Relaxed structures from a DFT study of these cases:
- C on O's site with added F near the interface of amorphous Al2O3 on amorphous InGaZnO4
- C on O's site near the interface of amorphous Al2O3 on amorphous InGaZnO4

They can include metastable forms and reference structures, such as a clean host or a free molecule. Learned potentials proposed many of the starting structures, and made any amorphous part.

A periodic cell (Al52CFGa20In20O157Zn20, charge +3), relaxed in r2SCAN:
271
Lattice="11 0 0 0 11 0 0 0 25.6374" pbc="T T T"
O 7.563 9.479 0.243
Ga 8.327 3.716 0.267
O 0.287 9.904 0.26
In 2.605 3.909 0.489
Zn 6.917 0.26 0.606
Zn 3.548 0.534 0.642
O 5.681 7.192 0.64
Ga 5.792 5.312 0.978
In 9.411 9.077 1.024
O 5.913 3.226 1.136
O 9.017 5.261 1.124
In 10.966 6.127 1.139
In 3.567 7.457 1.081
O 1.407 7.696 1.145
O 9.118 2.591 1.543
O 3.931 5.279 1.464
Zn 0.021 2.897 1.623
O 3.336 9.852 1.627
O 0.46 0.973 1.748
O 3.11 2.176 1.677
Zn 1.465 9.61 1.846
O 0.959 4.468 2.239
O 5.88 0.343 2.33
O 9.69 7.53 2.508
O 8.861 10.523 2.533
Ga 5.793 2.159 2.56
O 6.451 5.548 2.784
Zn 8.5 5.832 2.941
Ga 10.414 0.312 3.076
O 4.247 7.651 3.078
Zn 8.829 2.888 3.38
Zn 4.678 4.796 3.45
In 4.355 9.83 3.423
Ga 2.899 2.071 3.475
O 0.465 9.759 3.548
O 1.09 6.784 3.788
O 7.151 2.181 3.869
O 4.623 2.83 3.854
Ga 1.403 4.94 3.991
Ga 10.741 8.01 3.956
In 7.382 10.937 4.044
In 6.078 7.242 4.165
O 6.168 9.29 4.191
O 3.117 0.434 4.344
O 9.415 4.459 4.308
Zn 2.891 7.199 4.379
O 10.02 1.461 4.452
O 1.696 2.986 4.496
O 3.206 5.246 4.603
O 8.007 6.912 4.91
Zn 1.626 10.241 5.105
O 3.041 8.943 5.19
Zn 10.811 3.222 5.321
Ga 5.986 2.646 5.42
O 6.212 4.513 5.447
O 6.029 0.74 5.633
O 10.537 8.135 5.756
O 8.418 10.271 5.814
O 0.84 4.911 5.883
In 8.217 5.04 5.922
Zn 4.083 0.595 6.058
O 5.183 7.09 6.051
In 2.689 3.9 6.367
In 9.844 0.668 6.537
O 4.401 2.559 6.58
F 7.733 2.851 6.568
In 8.618 8.226 6.567
Zn 0.312 6.56 6.683
O 0.702 10.699 6.694
Zn 5.332 5.404 6.931
O 10.307 2.631 7.048
In 3.793 8.207 7.024
O 9.357 6.16 7.331
O 4.474 10.271 7.444
In 6.69 10.764 7.393
O 1.668 7.707 7.619
O 3.604 5.286 7.749
O 2.251 2.533 7.915
Ga 0.801 9.364 7.933
O 7.179 8.796 7.955
O 8.487 0.649 8.193
O 6.82 4.92 8.294
Ga 4.067 2.154 8.484
O 5.966 1.605 8.606
In 7.782 2.672 8.741
O 10.135 9.143 8.727
In 0.362 2.974 8.81
O 4.269 8.14 9.089
Zn 9.136 5.566 9.152
O 2.036 9.673 9.334
C 6.441 5.537 9.446
Ga 4.066 10.004 9.351
Ga 3.187 4.887 9.487
O 9.377 3.737 9.594
O 3.684 0.774 9.7
O 0.029 1.113 9.656
O 1.376 4.56 9.693
Zn 2.135 7.66 9.669
In 6.37 7.874 9.665
O 4.113 3.362 9.944
In 9.359 0.024 10.032
Zn 1.748 0.438 10.096
O 8.537 7.059 10.257
Ga 10.082 8.097 10.291
O 5.754 10.013 10.388
Zn 6.07 0.981 10.485
O 6.433 4.884 10.471
O 0.507 7.054 10.604
O 7.953 1.523 10.678
O 3.165 6.316 10.734
O 9.772 9.531 11.426
Ga 3.497 2.555 11.531
O 2.061 1.458 11.673
In 1.194 5.273 11.69
In 9.135 2.849 11.801
Ga 4.106 7.381 11.941
O 3.45 9.221 11.852
Zn 7.942 6.4 12.044
O 5.954 7.534 12.06
O 5.009 1.483 12.167
O 10.936 3.674 12.271
Zn 4.971 10.358 12.303
O 2.981 4.088 12.395
O 8.263 4.637 12.49
O 10.055 1.091 12.822
Ga 0.888 1.267 13.038
Ga 9.833 9.096 13.237
O 8.356 7.899 13.264
Ga 2.272 9.064 13.326
O 3.235 7.198 13.513
O 0.536 8.274 13.466
Ga 5.889 2.192 13.647
O 7.719 2.261 13.708
O 0.669 5.575 13.717
Ga 6.626 8.306 13.738
O 5.819 4.007 13.919
Zn 3.942 4.622 13.869
O 6.132 10.115 13.882
O 1.572 10.748 13.853
Al 0.043 3.975 14.088
Al 7.758 4.132 14.083
O 1.004 2.516 14.338
Al 0.628 6.989 14.707
In 9.268 1.124 14.833
O 9.55 10.008 14.771
O 9.427 3.741 14.871
O 7.5 5.636 15.041
O 3.154 9.217 15.036
O 5.245 1.469 15.25
O 5.719 7.589 15.23
Al 3.644 7.504 15.36
O 4.112 5.716 15.474
Al 6.104 10.916 15.523
Al 2.002 10.453 15.605
O 3.096 3.46 15.74
O 10.216 7.242 15.7
Al 5.851 5.703 15.826
O 1.967 6.802 15.795
O 7.7 0.381 16.125
Al 1.396 2.51 16.086
O 0.665 4.262 16.11
Al 8.637 6.526 16.124
Al 2.388 5.078 16.17
Al 9.881 8.991 16.249
O 2.304 1.02 16.272
O 0.586 9.636 16.345
Al 4.594 2.756 16.394
O 8.183 8.276 16.378
O 10.558 1.87 16.495
Al 9.822 3.567 16.703
O 5.79 4.071 16.706
O 5.525 9.763 16.716
Al 6.514 8.239 16.923
O 8.923 5.126 17.204
O 8.087 2.785 17.251
O 3.967 7.69 17.309
O 6.662 6.395 17.359
Al 7.286 4.294 17.632
Al 7.849 1.12 17.738
O 2.794 10.195 17.686
O 4.316 1.954 17.907
O 2.527 5.21 17.912
Al 4.244 9.331 17.862
O 1.562 2.584 18.038
Al 1.072 9.591 18.049
Al 2.66 1.065 18.132
Al 2.753 6.891 18.362
O 10.164 9.087 18.392
O 10.325 3.503 18.515
O 6.46 0.51 18.64
Al 10.876 1.768 18.604
O 1.389 7.965 18.588
O 9.308 0.766 18.678
Al 1.146 4.293 18.674
O 6.707 8.513 18.7
O 0.881 0.197 18.798
O 0.114 5.749 18.865
Al 7.197 6.8 19.141
Al 9.452 5.057 19.206
Al 10.705 7.436 19.243
O 7.465 4.749 19.329
O 8.941 6.858 19.3
Al 5.125 1.524 19.469
Al 9.48 10.267 19.591
O 4.558 9.359 19.65
Al 6.382 9.976 19.804
O 3.356 0.91 19.873
O 3.467 6.747 19.969
O 0.446 1.907 20.415
O 5.998 2.814 20.44
O 1.869 4.24 20.363
O 5.959 6.402 20.357
O 8.01 10.152 20.486
Al 0.973 0.193 20.684
Al 6.163 4.633 20.779
Al 4.849 7.772 20.757
O 2.082 9.768 20.837
O 5.585 0.369 20.889
O 9.778 4.731 20.931
Al 3.761 10.493 20.936
O 0.111 7.487 20.979
O 10.46 10.325 21.022
Al 2.95 5.472 21.069
Al 1.285 2.979 21.474
O 6.206 8.791 21.474
O 4.386 4.58 21.641
Al 6.613 1.676 21.8
Al 0.059 5.793 21.797
Al 1.677 8.174 21.754
O 3.612 8.239 22.021
Al 7.614 9.618 22.124
O 8.284 2.344 22.234
O 1.819 6.281 22.16
O 7.213 4.855 22.284
Al 8.9 4.186 22.378
O 0.985 0.476 22.503
O 2.686 2.459 22.513
O 0.418 3.957 22.631
O 3.865 10.936 22.744
Al 10.62 10.229 22.831
Al 4.144 3.37 22.908
O 7.02 0.109 23.008
O 9.082 9.08 22.981
O 5.614 2.397 23.116
O 9.805 5.934 23.098
Al 2.459 0.843 23.285
O 0.786 8.862 23.269
O 5.049 6.447 23.631
Al 4.152 7.91 23.64
Al 6.612 5.778 23.668
Al 9.299 7.464 23.749
Al 5.358 10.834 23.703
Al 8.713 1.69 23.84
O 10.018 0.518 24.186
O 9.338 3.522 24.209
O 7.6 7.181 24.196
O 5.357 9.139 24.249
Al 0.124 3.925 24.327
O 4.089 3.498 24.69
O 2.842 8.026 24.791
O 2.147 0.515 24.95
Al 5.731 2.63 24.989
Al 1.057 8.395 25.001
O 7.51 1.943 25.146
O 6.749 4.628 25.062
O 5.192 0.811 25.207
O 1.043 5.124 25.235
O 10.288 7.653 25.225
Al 6.553 8.23 25.183
O 0.626 2.576 25.356
Al 0.448 0.735 25.493

A periodic cell (Al52CFGa20In20O157Zn20, charge +3), relaxed in r2SCAN:
271
Lattice="11 0 0 0 11 0 0 0 25.6374" pbc="T T T"
O 7.537 9.477 0.24
Ga 8.305 3.675 0.278
O 0.269 9.896 0.256
In 2.559 3.893 0.479
Zn 6.897 0.262 0.62
O 5.648 7.178 0.619
Zn 3.543 0.534 0.656
Ga 5.761 5.293 0.95
O 8.969 5.28 0.994
In 9.385 9.074 1.02
O 5.906 3.233 1.14
In 10.93 6.118 1.117
In 3.535 7.441 1.073
O 1.38 7.683 1.142
O 3.898 5.263 1.437
O 9.078 2.61 1.619
Zn 10.983 2.884 1.638
O 0.428 0.958 1.75
O 3.104 2.181 1.671
O 3.294 9.863 1.652
Zn 1.425 9.582 1.857
O 0.897 4.482 2.2
O 5.863 0.383 2.33
O 9.621 7.517 2.487
O 8.824 10.525 2.531
Ga 5.828 2.199 2.59
O 6.395 5.539 2.762
Zn 8.441 5.764 2.816
Ga 10.386 0.29 3.079
O 4.167 7.614 3.074
Zn 4.561 4.804 3.388
Ga 2.884 2.07 3.464
Zn 8.949 2.851 3.528
In 4.258 9.794 3.472
O 0.402 9.712 3.554
O 0.975 6.74 3.826
O 7.181 2.198 3.895
O 4.611 2.838 3.881
Ga 1.168 4.864 4.019
Ga 10.633 7.969 3.975
In 7.299 10.929 4.003
O 9.386 4.599 4.139
In 6.036 7.222 4.125
O 6.094 9.278 4.161
O 3.06 0.442 4.374
O 1.591 2.961 4.361
Zn 2.792 7.157 4.362
O 10.072 1.392 4.519
O 3.08 5.206 4.552
O 7.928 6.945 4.951
Zn 1.577 10.211 5.088
O 2.97 8.903 5.197
Ga 5.984 2.677 5.428
O 6.192 4.545 5.486
O 5.949 0.763 5.622
Zn 0.346 2.783 5.846
In 8.251 5.014 5.803
O 10.46 8.108 5.793
O 8.287 10.184 5.777
O 0.745 4.849 5.914
O 5.043 7.054 5.951
Zn 4.003 0.655 6.087
In 2.794 4.12 6.375
In 9.775 0.492 6.479
F 7.647 2.81 6.531
In 8.533 8.14 6.604
O 4.403 2.611 6.698
Zn 0.23 6.512 6.686
O 0.671 10.654 6.698
Zn 5.497 5.576 7.041
In 3.755 8.165 7.041
O 10.023 2.478 7.217
O 1.806 2.57 7.322
In 6.659 10.696 7.326
O 9.249 6.08 7.368
O 4.447 10.264 7.401
O 1.636 7.669 7.634
O 3.6 5.446 7.772
Ga 0.794 9.322 7.931
O 7.094 8.73 7.981
O 8.541 0.357 8.198
Ga 4.478 2.178 8.507
O 6.202 1.508 8.619
In 8.219 2.454 8.59
In 0.438 2.964 8.829
C 6.334 5.264 8.799
O 10.156 9.068 8.763
O 7.208 4.349 9.029
O 4.295 8.203 9.114
Zn 9.001 5.448 9.213
O 2.042 9.668 9.332
Ga 4.05 10.068 9.29
O 3.636 0.877 9.518
Ga 3.361 4.975 9.522
O 0.093 1.108 9.715
O 9.621 3.698 9.688
Zn 2.104 7.658 9.677
O 1.634 4.366 9.782
O 5.941 5.929 9.812
In 6.372 8.072 9.823
O 4.287 3.402 9.894
In 9.494 10.911 10.04
Zn 1.788 0.421 10.132
O 8.425 7.058 10.237
Ga 10.05 7.979 10.284
O 5.708 10.104 10.415
Zn 6.304 0.975 10.528
O 0.468 6.916 10.54
O 8.149 1.466 10.632
O 3.148 6.373 10.773
O 9.798 9.42 11.438
Ga 3.574 2.56 11.457
O 2.2 1.395 11.717
In 1.264 5.224 11.684
In 9.229 2.841 11.774
O 3.433 9.271 11.875
Zn 7.932 6.39 12.049
Ga 4.095 7.442 11.954
O 5.101 1.499 12.109
O 5.949 7.618 12.053
O 10.978 3.693 12.317
O 3.092 4.081 12.347
Zn 4.928 10.425 12.327
O 8.171 4.591 12.389
O 10.131 1.078 12.821
Ga 0.962 1.267 13.052
O 8.353 7.874 13.27
Ga 9.857 9.046 13.252
Ga 2.287 9.077 13.366
O 3.252 7.241 13.533
O 0.564 8.254 13.467
Ga 5.932 2.174 13.643
O 7.765 2.243 13.689
O 0.787 5.562 13.731
Ga 6.635 8.334 13.749
O 5.846 3.983 13.92
Zn 3.948 4.543 13.907
O 6.139 10.138 13.879
O 1.583 10.745 13.898
Al 7.779 4.124 14.042
Al 0.098 3.987 14.121
O 1.067 2.527 14.336
Al 0.669 6.978 14.712
In 9.299 1.095 14.812
O 9.449 3.781 14.84
O 9.555 9.98 14.766
O 7.511 5.633 15.005
O 3.182 9.227 15.069
O 5.259 1.464 15.241
O 5.734 7.593 15.225
Al 3.668 7.509 15.371
O 4.127 5.715 15.459
Al 6.117 10.914 15.53
O 3.123 3.465 15.735
O 10.231 7.229 15.674
Al 2.026 10.448 15.651
Al 5.868 5.696 15.809
O 1.99 6.815 15.825
O 7.719 0.373 16.116
Al 1.408 2.507 16.092
O 0.683 4.262 16.098
Al 8.65 6.514 16.099
Al 2.409 5.083 16.172
O 2.324 1.027 16.285
Al 9.894 8.976 16.252
Al 4.611 2.748 16.396
O 8.198 8.261 16.373
O 0.59 9.631 16.357
O 10.565 1.874 16.459
Al 9.817 3.561 16.687
O 5.801 4.067 16.695
O 5.539 9.758 16.717
Al 6.528 8.231 16.924
O 8.094 2.779 17.234
O 8.926 5.12 17.187
O 6.671 6.385 17.344
O 3.988 7.681 17.316
Al 7.293 4.289 17.623
Al 7.86 1.114 17.73
O 2.795 10.186 17.676
O 4.325 1.95 17.907
O 2.537 5.203 17.914
Al 4.252 9.326 17.859
O 1.563 2.585 18.038
Al 2.666 1.064 18.141
Al 1.072 9.584 18.064
Al 2.76 6.886 18.362
O 10.168 9.079 18.397
O 10.324 3.495 18.501
O 6.47 0.505 18.632
Al 10.881 1.768 18.618
O 1.393 7.956 18.591
O 9.319 0.76 18.669
Al 1.149 4.293 18.675
O 6.718 8.505 18.697
O 0.889 0.199 18.797
O 0.112 5.742 18.852
Al 7.199 6.788 19.136
Al 9.453 5.048 19.204
Al 10.706 7.426 19.245
O 7.469 4.741 19.319
O 8.943 6.847 19.296
Al 5.132 1.514 19.468
O 4.559 9.352 19.645
Al 9.476 10.262 19.592
Al 6.383 9.965 19.804
O 3.362 0.901 19.87
O 3.465 6.742 19.973
O 5.954 6.392 20.343
O 0.443 1.904 20.417
O 5.997 2.806 20.434
O 1.862 4.238 20.364
O 8.008 10.152 20.487
Al 0.97 0.189 20.69
Al 6.156 4.623 20.773
Al 4.848 7.762 20.76
O 2.075 9.764 20.825
O 5.586 0.359 20.883
O 9.779 4.718 20.926
Al 3.759 10.48 20.939
O 0.108 7.475 20.977
O 10.457 10.321 21.02
Al 2.947 5.467 21.073
Al 1.279 2.978 21.478
O 6.208 8.782 21.465
O 4.38 4.566 21.635
Al 6.606 1.67 21.801
Al 0.056 5.784 21.805
Al 1.67 8.171 21.752
O 3.607 8.253 22.013
Al 7.606 9.615 22.126
O 8.274 2.333 22.224
O 1.818 6.28 22.162
O 7.206 4.85 22.27
Al 8.89 4.18 22.375
O 0.981 0.469 22.503
O 2.677 2.452 22.508
O 0.413 3.956 22.632
O 3.86 10.937 22.742
Al 10.611 10.223 22.834
Al 4.133 3.362 22.908
O 7.011 0.105 23.009
O 9.073 9.07 22.977
O 5.604 2.39 23.113
O 9.787 5.925 23.089
Al 2.451 0.839 23.291
O 0.781 8.86 23.263
O 5.031 6.449 23.593
Al 4.137 7.913 23.635
Al 6.59 5.768 23.654
Al 9.276 7.451 23.748
Al 5.349 10.837 23.71
Al 8.703 1.683 23.834
O 10.008 0.509 24.18
O 9.323 3.502 24.196
O 7.576 7.171 24.19
O 5.342 9.138 24.244
Al 0.1 3.917 24.327
O 4.064 3.487 24.687
O 2.825 8.025 24.787
O 2.137 0.514 24.956
Al 5.719 2.642 24.988
O 6.697 4.593 25.026
Al 1.038 8.39 24.998
O 5.182 0.814 25.208
O 7.506 1.939 25.153
O 1.025 5.125 25.209
O 10.272 7.654 25.212
Al 6.533 8.224 25.18
O 0.603 2.57 25.361
Al 0.437 0.726 25.499

A periodic cell (Al52CFGa20In20O157Zn20, charge +3), relaxed in r2SCAN:
271
Lattice="11 0 0 0 11 0 0 0 25.6374" pbc="T T T"
Ga 8.318 3.709 0.29
O 7.598 9.472 0.257
O 0.283 9.905 0.269
In 2.623 3.931 0.509
Zn 6.928 0.247 0.607
Zn 3.55 0.548 0.638
O 5.7 7.193 0.635
Ga 5.775 5.316 1.01
O 9.036 5.256 1.109
In 10.982 6.12 1.123
In 3.573 7.457 1.097
O 1.407 7.702 1.145
In 9.431 9.05 1.08
O 5.943 3.221 1.166
O 3.927 5.315 1.42
O 9.107 2.601 1.585
Zn 0.021 2.892 1.641
O 3.359 9.865 1.615
O 3.108 2.182 1.665
O 0.451 0.971 1.762
Zn 1.495 9.626 1.838
O 0.96 4.473 2.244
O 5.927 0.314 2.332
Ga 5.851 2.12 2.573
O 9.746 7.474 2.557
O 8.902 10.476 2.601
O 6.517 5.573 2.793
Zn 8.567 5.748 2.96
Ga 10.446 0.302 3.122
O 4.323 7.687 3.06
Zn 8.854 2.867 3.438
In 4.394 9.837 3.41
Ga 2.943 2.06 3.465
O 0.515 9.752 3.542
Zn 4.934 4.732 3.7
O 1.257 6.792 3.827
O 7.185 2.131 3.914
O 4.673 2.753 3.866
Ga 1.504 4.931 3.97
Ga 10.868 7.976 3.954
In 6.184 7.306 4.129
In 7.464 10.929 4.133
O 6.203 9.331 4.243
O 3.167 0.428 4.338
O 9.363 4.466 4.375
O 10.024 1.44 4.499
O 1.708 2.937 4.472
Zn 3.094 7.148 4.47
O 3.287 5.137 4.601
O 7.99 6.94 5.1
Zn 1.665 10.25 5.092
O 3.085 8.978 5.209
Zn 10.822 3.21 5.308
O 6.192 4.46 5.393
Ga 6.016 2.584 5.465
O 6.083 0.7 5.71
O 10.619 8.119 5.742
O 0.894 4.864 5.838
O 4.949 7.046 5.83
O 8.476 10.293 5.949
Zn 4.13 0.515 6.06
In 8.228 5.069 6.057
In 2.684 3.791 6.357
O 4.415 2.499 6.595
Zn 0.38 6.516 6.623
In 9.887 0.669 6.698
F 7.713 2.899 6.662
In 8.756 8.23 6.705
O 0.763 10.703 6.701
Zn 5.196 5.412 6.762
In 3.852 8.254 7.046
O 10.355 2.646 7.062
O 9.562 6.115 7.418
O 4.48 10.253 7.528
In 6.762 10.769 7.488
O 1.749 7.655 7.576
O 3.597 5.2 7.755
O 2.28 2.441 7.936
O 6.9 5.555 7.863
Ga 0.836 9.306 7.858
O 7.159 8.769 7.962
O 8.511 0.706 8.379
Ga 4.076 2.061 8.495
O 10.122 8.99 8.497
O 5.945 1.527 8.627
In 0.412 2.877 8.836
In 7.715 2.77 8.854
C 6.751 4.896 8.986
O 4.386 8.057 9.128
Zn 9.717 5.582 9.279
O 2.013 9.52 9.362
Ga 4.08 9.912 9.436
O 0.072 0.941 9.519
Ga 3.256 4.835 9.504
Zn 1.947 7.494 9.573
O 9.527 3.698 9.69
O 1.448 4.462 9.726
In 6.434 7.879 9.698
O 3.678 0.695 9.764
O 6.202 5.501 9.932
O 4.169 3.3 9.963
Zn 1.759 0.311 10.105
Ga 9.928 8.145 10.123
O 8.396 7.091 10.199
In 9.348 0.263 10.334
O 0.162 6.787 10.312
Zn 6.014 0.957 10.497
O 5.784 9.99 10.458
O 3.038 6.331 10.731
O 7.827 1.662 10.798
O 9.781 9.507 11.354
Ga 3.484 2.498 11.52
O 1.972 1.494 11.604
In 1.223 5.198 11.69
In 9.099 2.986 11.806
O 3.442 9.262 11.817
Ga 4.056 7.409 11.889
Zn 7.887 6.434 11.982
O 5.907 7.516 12.068
O 4.971 1.447 12.214
O 10.892 3.72 12.334
Zn 4.986 10.344 12.336
O 3.001 4.051 12.38
O 8.071 4.666 12.447
O 10.014 1.068 12.643
Ga 0.845 1.264 12.994
O 8.324 7.903 13.228
Ga 9.818 9.054 13.175
Ga 2.271 9.088 13.304
O 0.53 8.262 13.38
O 3.208 7.262 13.486
Ga 5.891 2.155 13.664
O 7.728 2.273 13.742
O 0.742 5.578 13.704
Ga 6.595 8.289 13.743
O 1.536 10.757 13.83
O 5.791 3.962 13.942
Zn 3.919 4.543 13.898
O 6.14 10.109 13.907
Al 0.04 4.013 14.141
Al 7.696 4.159 14.088
O 0.926 2.483 14.32
Al 0.637 7.009 14.661
O 9.546 10.012 14.691
In 9.249 1.112 14.787
O 9.387 3.833 14.851
O 7.441 5.666 15.034
O 3.134 9.246 15.025
O 5.685 7.606 15.242
O 5.248 1.46 15.279
Al 3.622 7.527 15.346
O 4.078 5.73 15.441
Al 6.103 10.908 15.549
O 10.192 7.257 15.615
Al 1.975 10.466 15.598
O 3.077 3.464 15.71
O 1.944 6.831 15.784
Al 5.806 5.736 15.852
O 0.648 4.269 16.048
O 7.714 0.36 16.128
Al 1.352 2.508 16.07
Al 2.366 5.097 16.145
Al 8.628 6.528 16.085
Al 9.854 9.002 16.189
O 2.272 1.032 16.26
O 0.546 9.652 16.327
O 10.499 1.888 16.438
Al 4.574 2.764 16.397
O 8.169 8.278 16.352
Al 9.755 3.569 16.691
O 5.748 4.098 16.719
O 5.509 9.763 16.733
Al 6.508 8.249 16.939
O 8.043 2.803 17.232
O 8.892 5.146 17.188
O 3.941 7.693 17.3
O 6.63 6.41 17.374
Al 7.253 4.319 17.637
Al 7.84 1.132 17.733
O 2.76 10.198 17.662
O 4.281 1.967 17.908
O 2.497 5.216 17.888
Al 4.21 9.334 17.861
O 1.521 2.596 18.015
Al 1.032 9.597 18.041
Al 2.63 1.069 18.129
Al 2.732 6.894 18.361
O 10.153 9.099 18.404
O 10.293 3.51 18.494
O 6.444 0.527 18.626
Al 10.857 1.786 18.638
O 1.369 7.971 18.571
O 9.297 0.786 18.679
Al 1.129 4.304 18.68
O 6.72 8.528 18.704
O 0.867 0.212 18.789
O 0.093 5.754 18.852
Al 9.434 5.065 19.216
Al 7.188 6.812 19.155
Al 10.693 7.444 19.249
O 7.46 4.758 19.332
O 8.931 6.865 19.309
Al 5.106 1.533 19.467
O 4.543 9.36 19.64
Al 9.466 10.282 19.596
Al 6.368 9.985 19.806
O 3.331 0.909 19.867
O 3.45 6.747 19.965
O 0.442 1.919 20.416
O 5.989 2.818 20.436
O 1.862 4.244 20.359
O 5.943 6.405 20.357
O 7.996 10.18 20.488
Al 0.973 0.197 20.685
Al 6.15 4.637 20.794
Al 4.836 7.775 20.763
O 2.074 9.767 20.831
O 5.563 0.374 20.876
O 9.777 4.73 20.933
Al 3.753 10.496 20.939
O 0.112 7.486 20.978
O 10.453 10.339 21.021
Al 2.944 5.475 21.076
Al 1.284 2.985 21.484
O 6.2 8.799 21.455
O 4.377 4.577 21.641
Al 6.609 1.677 21.804
Al 0.055 5.797 21.81
Al 1.672 8.179 21.764
O 3.608 8.246 22.026
Al 7.604 9.623 22.124
O 8.282 2.349 22.233
O 1.815 6.284 22.166
O 7.205 4.862 22.29
Al 8.893 4.197 22.387
O 0.988 0.485 22.494
O 2.686 2.465 22.514
O 0.415 3.962 22.637
O 3.861 10.94 22.747
Al 10.613 10.238 22.836
Al 4.146 3.373 22.921
O 7.003 0.112 22.995
O 9.075 9.083 22.973
O 5.619 2.405 23.117
O 9.796 5.944 23.095
Al 2.455 0.849 23.291
O 0.781 8.871 23.272
O 5.042 6.446 23.607
Al 4.156 7.915 23.649
Al 6.603 5.777 23.686
Al 5.354 10.839 23.712
Al 8.723 1.707 23.843
Al 9.294 7.473 23.758
O 10.018 0.52 24.177
O 9.333 3.53 24.209
O 7.597 7.181 24.196
O 5.375 9.14 24.248
Al 0.122 3.915 24.336
O 4.092 3.486 24.698
O 2.846 8.042 24.795
O 2.138 0.517 24.952
Al 5.742 2.642 25.003
Al 1.06 8.406 25.009
O 6.734 4.618 25.073
O 5.202 0.817 25.21
O 7.521 1.942 25.152
O 1.053 5.114 25.227
O 10.287 7.656 25.231
Al 6.571 8.238 25.196
O 0.597 2.566 25.367
Al 0.441 0.732 25.508
